Relaxed structures from a DFT study of these cases:
- an O vacancy with added 2 H near the interface of amorphous HfO2 on amorphous InGaZn4O7
- an O vacancy near the interface of amorphous HfO2 on amorphous InGaZn4O7

They can include metastable forms and reference structures, such as a clean host or a free molecule. Learned potentials proposed many of the starting structures, and made any amorphous part.

A periodic cell (Ga11H2Hf40In11O156Zn44, charge +2), relaxed in r2SCAN:
264
Lattice="11 0 0 0 11 0 0 0 26.5684" pbc="T T T"
O 4.356 8.564 0.205
O 10.915 7.126 0.594
In 1.458 2.495 0.82
O 2.828 6.466 0.83
O 9.679 9.531 0.815
O 6.766 8.933 0.94
Zn 0.163 10.764 1.017
Zn 7.362 7.076 1.115
O 6.204 5.52 1.333
Zn 5.891 1.767 1.406
O 1.13 4.436 1.438
Zn 2.831 8.395 1.492
In 7.955 10.516 1.579
O 5.146 10.949 1.554
O 1.821 9.972 1.662
O 10.85 1.548 1.973
Zn 4.501 6.03 1.996
Zn 10.103 8.049 2.111
Zn 3.322 0.082 2.203
O 7.787 1.425 2.352
O 2.59 1.915 2.522
Zn 5.524 9.118 2.514
O 5.393 3.224 2.562
O 8.907 4.093 2.668
Zn 6.94 4.314 2.7
Zn 1.732 5.619 2.723
Ga 9.311 2.332 2.757
O 8.499 7.193 2.793
O 4.244 7.761 2.936
O 3.448 5.348 3.627
O 7.077 9.903 3.586
Zn 0.973 1.738 3.65
In 3.797 3.16 3.798
O 0.33 6.3 3.884
O 10.283 9.142 3.867
O 4.006 10.613 4.045
In 9.1 5.628 4.128
Zn 5.845 0.191 4.396
Zn 8.202 8.586 4.39
O 10.05 1.867 4.476
O 7.124 4.863 4.626
O 2.223 8.354 4.637
Ga 3.665 7.015 4.658
Ga 0.425 7.96 4.721
Zn 10.226 10.915 4.779
O 5.149 2.011 5.034
O 1.968 3.168 4.996
O 1.28 0.284 5.177
Ga 2.759 10.054 5.194
Zn 6.489 3.306 5.468
Zn 1.027 4.972 5.51
O 8.346 7.146 5.646
O 5.11 7.375 5.736
O 10.113 4.853 5.881
Zn 6.553 6.112 6.099
Zn 9.638 2.955 6.159
O 2.503 6.103 6.19
O 9.069 10.423 6.222
Ga 1.607 1.828 6.273
O 6.088 10.782 6.399
O 0.115 7.895 6.532
O 7.813 2.384 6.747
Zn 4.834 1.29 6.798
O 5.357 4.428 6.837
Zn 5.357 8.953 6.838
O 3.3 9.48 6.913
Ga 7.754 0.464 6.967
O 0.289 2.614 7.213
O 2.961 1.16 7.298
Zn 3.604 4.952 7.272
In 9.477 6.575 7.336
Zn 2.02 7.801 7.292
Zn 10.339 9.53 7.469
H 10.832 0.274 7.82
O 7.6 5.568 7.95
In 6.598 3.691 8.433
Ga 2.646 10.554 8.431
O 5.245 2.055 8.545
O 6.175 8.339 8.495
O 1.24 9.312 8.616
Zn 0.579 3.923 8.659
O 10.707 5.618 8.717
O 7.68 0.281 8.776
O 2.603 4.205 8.834
O 9.37 8.394 8.771
O 3.07 7.205 9.017
Ga 0.124 1.069 9.19
Zn 3.297 2.383 9.188
H 2.291 7.549 9.502
In 6.796 6.543 9.633
O 4.127 10.336 9.635
Zn 5.769 0.571 9.651
O 1.941 0.902 9.662
O 10.568 2.683 9.818
Zn 4.637 8.448 9.843
In 7.751 9.406 9.875
O 5.339 5.008 9.99
O 10.097 0.039 10.359
Zn 8.312 1.435 10.437
O 7.361 3.204 10.428
In 10.955 9.113 10.35
In 3.325 5.524 10.457
Ga 10.369 6.025 10.458
O 8.513 6.176 10.866
O 0.698 7.24 10.876
O 4.011 2.212 11.033
O 6.322 8.103 11.003
O 6.933 0.08 11.13
Zn 5.58 3.408 11.37
In 3.316 0.103 11.539
O 9.065 8.95 11.536
Zn 8.511 4.332 11.632
O 3.81 7.346 11.584
Zn 10.791 2.662 11.738
O 10.534 4.647 11.704
O 1.575 9.918 11.88
Zn 2.09 8.066 12.141
O 2.422 4.757 12.171
O 9.091 1.693 12.321
Zn 9.467 10.749 12.261
Zn 2.73 2.757 12.435
Zn 8.301 7.459 12.53
O 4.739 9.853 12.591
Ga 5.207 8.053 12.656
O 1.018 1.902 12.979
Zn 6.415 10.858 12.975
Zn 0.585 5.498 13.123
O 5.149 4.047 13.179
O 3.708 1.022 13.45
O 6.565 7.032 13.433
O 8.215 4.165 13.548
O 1.44 7.185 13.703
Zn 1.05 10.932 13.71
O 6.56 1.675 13.833
Zn 3.514 5.026 13.825
Ga 8.291 2.341 13.902
O 9.573 6.705 13.863
O 10.229 10.032 13.886
Zn 6.513 5.111 13.965
Zn 10.752 8.172 14.304
O 7.174 9.599 14.272
O 2.927 3.213 14.445
O 10.936 4.324 14.648
O 4.512 8.173 14.61
Zn 4.074 10.313 14.574
Hf 4.81 2.253 14.715
O 2.2 9.761 14.864
Hf 1.096 2.718 15.023
O 9.346 1.563 15.198
Hf 9.277 5.306 15.347
Hf 2.571 7.751 15.402
Hf 8.75 10.344 15.374
O 3.048 5.787 15.52
Hf 6.525 7.851 15.532
O 0.982 0.869 15.605
O 7.263 5.907 15.626
O 4.754 0.688 16.011
O 5.062 3.799 16.052
O 0.634 7.936 16.113
O 8.47 8.355 16.11
O 8.196 3.773 16.214
O 7.536 0.476 16.539
O 10.252 10.005 16.626
O 1.801 3.331 16.837
Hf 1.315 10.292 16.876
O 5.367 6.578 17.01
O 5.846 9.114 16.974
O 9.81 6.034 17.143
Hf 8.731 2.087 17.224
Hf 3.35 4.652 17.209
O 2.905 8.772 17.167
Hf 6.586 4.71 17.375
Hf 10.105 8.038 17.467
Hf 5.841 0.07 17.665
O 1.939 0.708 18.089
O 10.229 3.515 18.073
Hf 4.467 7.918 18.192
O 10.14 1.027 18.304
O 7.221 2.851 18.318
O 2.978 6.254 18.403
Hf 0.886 2.305 18.529
O 4.877 4.262 18.526
O 0.35 9.371 18.629
O 7.659 5.802 18.745
O 8.747 8.639 18.925
O 7.47 0.262 19.007
O 4.737 9.865 18.967
O 5.077 1.479 19.216
O 2.304 3.809 19.23
Hf 9.539 5.107 19.195
O 0.273 6.833 19.349
Hf 9.334 10.592 19.558
O 5.591 7.399 19.858
Hf 4.167 3.214 20.111
Hf 1.81 5.657 20.149
Hf 7.176 1.961 20.31
Hf 7.628 7.672 20.305
O 8.621 3.609 20.378
Hf 1.036 8.747 20.385
O 0.604 1.985 20.525
O 2.369 10.291 20.54
Hf 4.33 10.945 20.557
O 2.683 7.541 20.747
O 10.914 4.661 20.756
O 8.948 1.088 20.856
O 8.94 6.378 20.951
O 10.845 10.312 21.048
O 5.881 3.392 21.119
O 3.306 1.646 21.179
O 3.55 4.974 21.24
O 8.31 9.488 21.289
O 6.133 0.491 21.439
Hf 9.975 2.712 21.569
Hf 4.655 7.34 21.704
Hf 1.561 0.689 21.824
O 4.665 9.412 21.905
O 10.916 7.95 22.082
O 6.673 7.956 22.183
O 1.365 5.888 22.38
Hf 10.178 5.865 22.483
O 7.833 2.497 22.689
O 5.72 5.854 22.697
Hf 6.538 10.011 22.73
Hf 9.831 9.839 22.828
O 10.817 1.105 22.948
O 1.705 3.221 22.962
Hf 6.516 4.03 22.981
O 1.655 9.683 22.975
O 10.263 3.898 23.205
Hf 2.93 4.639 23.186
O 3.547 7.22 23.425
Hf 1.523 7.698 23.447
O 8.249 5.452 23.461
O 4.6 3.437 23.638
O 8.238 10.837 23.583
O 2.365 0.957 23.761
O 8.806 8.222 23.787
Hf 7.064 7.04 24.113
O 5.683 0.547 24.243
Hf 0.498 2.427 24.471
O 10.954 6.686 24.524
O 6.013 8.852 24.537
Hf 7.726 1.474 24.654
O 10.775 9.631 24.696
Hf 4.041 1.838 24.849
Zn 9.083 4.097 24.89
O 7.137 3.539 24.986
O 2.471 5.598 24.965
Hf 1.824 10.401 24.958
O 9.511 2.041 25.117
O 5.55 6.096 25.311
O 2.121 8.381 25.295
Hf 3.85 7.112 25.532
O 2.357 2.868 25.565
Hf 9.819 8.087 25.623
O 10.918 4.071 25.714
O 3.627 10.976 25.786
O 8.171 6.972 25.918
O 0.81 0.832 26.032
Hf 5.519 10.139 26.079
O 7.21 0.39 26.345
Zn 5.868 4.365 26.277
Hf 0.972 5.623 26.341
O 5.051 2.58 26.391

A periodic cell (Ga11H2Hf40In11O156Zn44, charge +4), relaxed in r2SCAN:
264
Lattice="11 0 0 0 11 0 0 0 26.5684" pbc="T T T"
O 4.33 8.555 0.257
O 10.928 7.098 0.59
In 1.443 2.451 0.816
O 2.796 6.452 0.875
O 6.792 8.895 0.876
O 9.683 9.493 0.851
Zn 7.351 7.005 1.04
Zn 0.186 10.707 1.034
Zn 5.874 1.701 1.338
O 6.199 5.474 1.33
O 1.103 4.385 1.427
Zn 2.775 8.369 1.491
In 7.949 10.473 1.557
O 5.104 10.888 1.702
Zn 4.49 5.99 1.947
O 1.782 9.924 1.852
O 10.836 1.478 2.021
Zn 10.119 7.989 2.098
Zn 3.293 0.034 2.327
Zn 5.523 8.999 2.395
O 7.771 1.272 2.523
O 2.587 1.889 2.529
O 5.457 3.141 2.552
O 8.918 3.969 2.705
Zn 6.964 4.285 2.671
Zn 1.764 5.591 2.661
O 8.535 7.021 2.721
Ga 9.289 2.211 2.818
O 4.275 7.689 2.959
Zn 0.968 1.699 3.633
O 3.468 5.241 3.59
O 7.023 9.75 3.591
In 3.829 3.1 3.762
O 0.349 6.152 3.924
O 10.256 8.971 3.931
In 9.199 5.492 4.127
Zn 8.058 8.288 4.153
Zn 5.831 0.155 4.292
O 3.858 10.807 4.343
O 2.215 8.184 4.526
O 10.03 1.72 4.551
O 7.182 4.92 4.599
Ga 3.726 6.891 4.637
Zn 10.236 10.773 4.62
Ga 0.428 7.8 4.772
O 5.247 2.028 4.994
O 1.869 3.025 5.019
O 1.156 0.081 5.194
Ga 2.616 9.826 5.183
Zn 6.555 3.357 5.401
Zn 1.12 4.877 5.481
O 8.507 7.133 5.632
O 5.161 7.339 5.731
H 3.447 0.635 5.888
O 10.207 4.698 5.94
O 2.616 5.987 6.105
Zn 6.636 6.105 6.131
H 8.555 9.558 6.089
Ga 1.464 1.662 6.221
Zn 9.69 2.844 6.221
O 9.079 10.352 6.307
O 6.144 10.791 6.344
O 0.313 7.759 6.629
O 7.835 2.383 6.743
Zn 5.456 8.954 6.731
O 3.14 0.989 6.783
Zn 5.102 1.51 6.814
O 5.47 4.404 6.836
Ga 7.697 0.535 7.043
O 3.167 9.321 6.954
O 0.185 2.059 7.418
Zn 3.809 5.134 7.392
In 9.55 6.473 7.362
Zn 2.227 7.521 7.363
Zn 10.459 9.35 7.448
O 7.659 5.586 7.936
O 6.4 8.379 8.344
Ga 2.732 10.589 8.341
O 0.854 10.21 8.44
In 6.678 3.721 8.471
O 5.308 2.076 8.567
O 2.669 4.199 8.735
O 10.72 5.492 8.74
O 7.733 0.314 8.806
Zn 0.73 3.878 8.783
O 3.458 7.019 8.817
O 9.42 8.352 8.754
Ga 0.342 1.062 9.218
O 2.22 1.11 9.379
Zn 3.499 2.583 9.356
Zn 4.686 8.422 9.461
O 4.16 10.295 9.538
In 6.823 6.535 9.628
In 7.708 9.417 9.836
Zn 5.709 0.699 9.881
O 10.815 2.675 9.927
O 5.407 4.951 9.957
O 10.112 0.125 10.276
In 10.913 9.171 10.336
Zn 8.401 1.446 10.427
O 7.465 3.21 10.416
In 3.357 5.602 10.386
Ga 10.383 6.027 10.453
O 0.669 7.297 10.75
O 8.52 6.214 10.87
O 6.094 8.073 10.859
O 4.3 2.015 11.044
O 6.999 0.067 11.159
Zn 5.692 3.452 11.42
In 3.369 0.017 11.544
O 9.012 8.997 11.492
O 1.653 9.837 11.558
Zn 8.524 4.369 11.68
Zn 10.864 2.746 11.84
O 10.531 4.713 11.764
O 2.496 4.502 11.898
O 3.746 6.963 12.041
Zn 2.085 8.01 12.015
Zn 9.413 10.798 12.233
O 9.137 1.752 12.324
Zn 2.84 2.663 12.463
Zn 8.332 7.495 12.553
Ga 5.175 8.022 12.621
O 4.768 9.827 12.553
Zn 6.411 10.863 13.003
O 1.056 1.922 13.068
O 5.179 4.079 13.159
Zn 0.318 5.676 13.258
O 3.704 1.019 13.45
O 6.586 7.091 13.405
Zn 3.478 5.19 13.512
O 8.205 4.204 13.582
O 1.362 7.283 13.631
O 6.565 1.694 13.807
O 10.22 10.108 13.836
Zn 0.944 0.12 13.916
Ga 8.294 2.371 13.898
O 9.583 6.752 13.887
Zn 6.489 5.157 14.011
O 7.212 9.631 14.29
O 2.998 3.31 14.426
Zn 10.742 8.28 14.356
Zn 4.057 10.342 14.619
Hf 4.837 2.313 14.712
O 10.91 4.38 14.726
O 4.532 8.311 14.661
O 2.114 9.848 14.856
Hf 1.192 2.875 15.083
O 9.299 1.566 15.209
O 3.097 5.87 15.322
Hf 2.532 7.811 15.334
Hf 9.242 5.364 15.432
Hf 8.77 10.379 15.407
Hf 6.529 7.928 15.524
O 7.243 5.977 15.655
O 0.995 1.056 15.758
O 4.769 0.728 16.007
O 5.156 3.848 16.009
O 0.631 7.765 16.098
O 8.496 8.39 16.13
O 8.197 3.822 16.244
O 10.38 9.972 16.517
O 7.558 0.458 16.602
O 1.888 3.499 16.886
O 5.251 6.534 17.004
O 5.871 9.1 17.029
Hf 1.377 10.388 16.96
Hf 3.446 4.836 17.066
O 2.892 8.832 17.115
Hf 8.743 2.115 17.228
O 9.755 6.056 17.232
Hf 6.575 4.72 17.408
Hf 10.159 8.061 17.481
Hf 5.825 0.087 17.687
O 10.211 3.525 18.102
O 1.999 0.796 18.171
Hf 4.424 7.94 18.182
O 10.122 1.003 18.288
O 7.212 2.852 18.32
O 2.939 6.29 18.382
Hf 0.897 2.379 18.55
O 4.832 4.264 18.489
O 0.403 9.404 18.607
O 7.6 5.84 18.786
O 8.78 8.663 18.944
O 4.663 9.901 18.946
O 7.409 0.243 19.06
O 5.065 1.5 19.232
Hf 9.484 5.128 19.232
O 2.219 3.804 19.382
O 0.262 6.883 19.369
Hf 9.293 10.625 19.578
O 5.552 7.435 19.848
Hf 4.122 3.231 20.086
Hf 1.776 5.673 20.162
Hf 7.121 1.966 20.316
Hf 7.598 7.696 20.286
O 8.567 3.627 20.404
Hf 1.003 8.756 20.397
O 0.536 1.984 20.523
O 2.331 10.307 20.556
Hf 4.29 10.957 20.561
O 10.86 4.694 20.778
O 2.645 7.561 20.776
O 8.897 1.107 20.874
O 8.906 6.409 20.958
O 5.835 3.403 21.122
O 10.796 10.312 21.052
O 3.272 1.661 21.177
O 3.556 5.038 21.247
O 8.258 9.507 21.314
O 6.085 0.506 21.469
Hf 9.93 2.721 21.576
Hf 4.623 7.32 21.694
Hf 1.524 0.713 21.814
O 4.636 9.407 21.892
O 10.882 7.948 22.098
O 6.64 7.943 22.182
O 1.34 5.885 22.39
Hf 10.142 5.873 22.486
O 7.793 2.481 22.724
O 5.684 5.853 22.737
Hf 6.497 10.002 22.719
Hf 9.79 9.835 22.834
O 10.779 1.103 22.958
O 1.674 3.221 22.957
Hf 6.474 4.022 22.977
O 1.613 9.683 22.97
O 10.23 3.891 23.221
Hf 2.906 4.64 23.175
O 8.211 5.435 23.449
O 3.528 7.233 23.434
Hf 1.506 7.701 23.437
O 4.564 3.427 23.646
O 8.19 10.805 23.637
O 2.338 0.953 23.761
O 8.783 8.198 23.789
Hf 7.034 7.022 24.097
O 5.641 0.532 24.281
Hf 0.447 2.439 24.463
O 10.952 6.673 24.529
O 5.95 8.837 24.553
Hf 7.69 1.478 24.65
O 10.743 9.624 24.709
Hf 3.991 1.831 24.841
Zn 9.027 4.103 24.897
Hf 1.784 10.397 24.937
O 7.088 3.53 24.999
O 2.483 5.589 24.984
O 9.471 2.021 25.142
O 5.532 6.108 25.347
O 2.105 8.39 25.302
Hf 3.835 7.123 25.519
O 2.292 2.867 25.554
Hf 9.814 8.052 25.607
O 10.855 4.069 25.715
O 3.585 10.962 25.818
O 8.186 6.905 25.889
O 0.79 0.8 26.072
Hf 5.471 10.131 26.064
Zn 5.804 4.341 26.262
Hf 0.952 5.579 26.321
O 7.088 0.475 26.442
O 4.949 2.584 26.411

A periodic cell (Ga11H2Hf40In11O156Zn44, charge +4), relaxed in r2SCAN:
264
Lattice="11 0 0 0 11 0 0 0 26.5684" pbc="T T T"
O 4.342 8.554 0.257
O 10.924 7.107 0.605
In 1.475 2.463 0.816
O 2.801 6.463 0.877
O 6.8 8.908 0.888
O 9.69 9.508 0.852
Zn 0.19 10.725 1.023
Zn 7.38 7.024 1.085
O 6.206 5.49 1.335
Zn 5.886 1.712 1.361
O 1.118 4.396 1.427
Zn 2.792 8.385 1.499
In 7.959 10.489 1.576
O 5.124 10.893 1.7
O 1.794 9.944 1.831
O 10.851 1.5 1.98
Zn 4.5 6.004 1.961
Zn 10.121 8.019 2.118
Zn 3.313 0.04 2.326
Zn 5.561 9.002 2.431
O 7.792 1.324 2.482
O 2.597 1.894 2.535
O 5.445 3.155 2.566
O 8.93 4.021 2.65
Zn 6.968 4.28 2.663
Zn 1.765 5.614 2.659
Ga 9.316 2.263 2.769
O 8.53 7.093 2.765
O 4.279 7.711 2.967
Zn 0.972 1.651 3.613
O 3.466 5.262 3.596
O 7.052 9.78 3.598
In 3.824 3.112 3.783
O 0.348 6.169 3.925
O 10.265 9.005 3.955
In 9.189 5.522 4.107
Zn 5.834 0.15 4.305
Zn 8.173 8.413 4.284
O 3.869 10.786 4.329
O 10.062 1.806 4.502
O 2.199 8.2 4.528
O 7.199 4.867 4.594
Ga 3.715 6.913 4.638
Zn 10.177 10.823 4.721
Ga 0.415 7.814 4.793
O 5.234 2.008 5.008
O 1.894 3.06 5.024
O 1.169 0.143 5.158
Ga 2.602 9.849 5.176
Zn 6.552 3.321 5.403
Zn 1.121 4.894 5.444
O 8.493 7.073 5.633
O 5.157 7.32 5.745
H 3.438 0.652 5.927
O 10.217 4.697 5.941
O 2.604 6.008 6.107
Zn 6.647 6.074 6.1
Ga 1.469 1.699 6.201
Zn 9.632 2.853 6.152
O 6.159 10.775 6.343
O 9.23 10.569 6.363
O 0.273 7.748 6.652
Zn 5.601 8.93 6.666
O 3.127 1.006 6.813
Zn 5.142 1.448 6.826
O 7.82 2.366 6.792
O 5.476 4.41 6.825
Ga 7.788 0.446 7.019
O 3.09 9.332 6.952
Zn 2.202 7.548 7.347
O 0.224 2.152 7.448
Zn 3.848 5.204 7.381
In 9.543 6.449 7.354
Zn 10.288 9.361 7.368
O 7.659 5.558 7.952
O 6.386 8.337 8.346
Ga 2.678 10.581 8.33
In 6.688 3.682 8.434
O 0.789 10.192 8.415
Zn 0.829 3.932 8.542
O 5.279 2.074 8.572
O 2.71 4.2 8.708
O 7.587 0.261 8.808
O 10.593 5.349 8.767
O 3.45 6.988 8.799
O 9.408 8.32 8.781
Ga 0.31 1.01 9.122
Zn 3.49 2.56 9.336
O 2.155 1.124 9.369
Zn 4.666 8.411 9.419
O 4.105 10.279 9.531
In 6.799 6.503 9.618
H 10.006 3.069 9.722
Zn 5.68 0.599 9.78
In 7.683 9.371 9.834
O 10.898 2.756 9.937
O 5.401 4.912 9.966
O 10.061 0.199 10.225
In 10.891 9.174 10.269
O 7.516 3.197 10.392
In 3.353 5.583 10.388
Zn 8.239 1.348 10.497
Ga 10.354 6.015 10.454
O 0.646 7.278 10.706
O 6.067 8.048 10.848
O 8.497 6.229 10.888
O 4.238 2.015 11.052
O 6.908 0.02 11.174
Zn 5.668 3.421 11.392
O 9.02 9.023 11.485
O 1.627 9.821 11.502
In 3.354 0.003 11.553
Zn 8.446 4.416 11.72
O 10.476 4.695 11.773
O 2.448 4.506 11.899
Zn 10.812 2.777 11.982
O 3.724 6.945 12.042
Zn 2.055 7.999 11.985
Zn 9.466 10.796 12.234
O 9.121 1.739 12.327
Zn 2.836 2.661 12.453
Zn 8.322 7.52 12.565
Ga 5.16 7.996 12.61
O 4.731 9.793 12.559
Zn 6.374 10.833 13.025
O 1.063 1.899 13.069
O 5.17 4.066 13.137
Zn 0.319 5.674 13.252
O 6.574 7.077 13.406
O 3.701 0.994 13.462
Zn 3.467 5.185 13.501
O 8.178 4.185 13.602
O 1.357 7.285 13.618
O 6.553 1.675 13.805
O 10.223 10.099 13.846
Ga 8.274 2.355 13.92
O 9.578 6.744 13.879
Zn 0.937 0.12 13.955
Zn 6.453 5.139 14.039
O 7.215 9.613 14.292
O 2.997 3.299 14.414
Zn 10.741 8.268 14.365
Zn 4.049 10.327 14.634
Hf 4.83 2.299 14.714
O 10.902 4.363 14.704
O 4.528 8.302 14.678
O 2.104 9.839 14.867
Hf 1.203 2.882 15.108
O 9.3 1.549 15.208
O 3.091 5.86 15.314
Hf 2.526 7.802 15.337
Hf 9.239 5.361 15.435
Hf 8.77 10.357 15.42
Hf 6.522 7.917 15.532
O 7.243 5.967 15.659
O 0.999 1.062 15.773
O 4.768 0.725 16.017
O 5.168 3.851 15.989
O 0.629 7.729 16.096
O 8.499 8.374 16.136
O 8.208 3.809 16.244
O 10.394 9.952 16.516
O 7.562 0.446 16.605
O 1.9 3.509 16.891
O 5.242 6.526 17.004
O 5.875 9.093 17.037
Hf 1.385 10.386 16.98
Hf 3.459 4.851 17.072
O 2.89 8.828 17.117
Hf 8.752 2.103 17.237
O 9.756 6.043 17.233
Hf 6.583 4.704 17.415
Hf 10.172 8.046 17.495
Hf 5.829 0.085 17.699
O 10.217 3.515 18.102
O 2.008 0.8 18.18
Hf 4.427 7.939 18.191
O 10.13 0.989 18.29
O 7.217 2.843 18.32
O 2.944 6.293 18.388
O 4.837 4.251 18.482
Hf 0.9 2.378 18.567
O 0.418 9.394 18.614
O 7.602 5.826 18.783
O 8.787 8.657 18.947
O 4.661 9.901 18.949
O 7.414 0.24 19.064
O 5.073 1.497 19.237
Hf 9.486 5.123 19.24
O 2.22 3.806 19.387
O 0.261 6.877 19.365
Hf 9.294 10.618 19.592
O 5.557 7.436 19.853
Hf 4.124 3.232 20.094
Hf 1.772 5.669 20.178
Hf 7.124 1.964 20.328
Hf 7.603 7.701 20.3
O 8.575 3.622 20.4
Hf 1.012 8.758 20.413
O 0.535 1.983 20.531
O 2.336 10.309 20.565
Hf 4.295 10.957 20.569
O 10.862 4.693 20.785
O 2.648 7.557 20.782
O 8.902 1.105 20.879
O 8.905 6.404 20.961
O 5.84 3.408 21.123
O 10.801 10.311 21.059
O 3.276 1.664 21.173
O 3.552 5.027 21.258
O 8.265 9.505 21.315
O 6.089 0.507 21.476
Hf 9.929 2.721 21.59
Hf 4.628 7.322 21.706
Hf 1.53 0.717 21.826
O 4.642 9.409 21.898
O 10.886 7.942 22.103
O 6.646 7.947 22.191
O 1.342 5.88 22.399
Hf 10.139 5.877 22.5
O 7.8 2.49 22.719
O 5.692 5.855 22.736
Hf 6.502 10.005 22.732
Hf 9.803 9.836 22.849
O 10.787 1.1 22.969
O 1.67 3.204 22.952
Hf 6.476 4.026 22.984
O 1.607 9.678 22.973
O 10.231 3.896 23.229
Hf 2.898 4.624 23.188
O 3.534 7.24 23.441
Hf 1.509 7.695 23.45
O 8.217 5.443 23.46
O 4.569 3.426 23.647
O 8.201 10.815 23.631
O 2.372 0.94 23.754
O 8.787 8.206 23.801
Hf 7.039 7.029 24.114
O 5.653 0.534 24.28
Hf 0.449 2.438 24.478
O 10.948 6.679 24.539
O 5.964 8.844 24.559
Hf 7.694 1.477 24.662
O 10.75 9.627 24.719
Hf 4.01 1.827 24.849
Zn 9.033 4.105 24.907
Hf 1.8 10.398 24.94
O 7.094 3.531 25
O 2.475 5.596 24.983
O 9.475 2.026 25.148
O 5.532 6.104 25.344
O 2.11 8.391 25.308
O 2.309 2.873 25.544
Hf 3.837 7.122 25.53
Hf 9.812 8.063 25.626
O 10.864 4.073 25.719
O 3.597 10.965 25.827
O 8.182 6.918 25.907
O 0.805 0.813 26.054
Hf 5.486 10.129 26.083
Zn 5.818 4.348 26.274
Hf 0.95 5.592 26.331
O 7.11 0.465 26.434
O 4.97 2.584 26.418
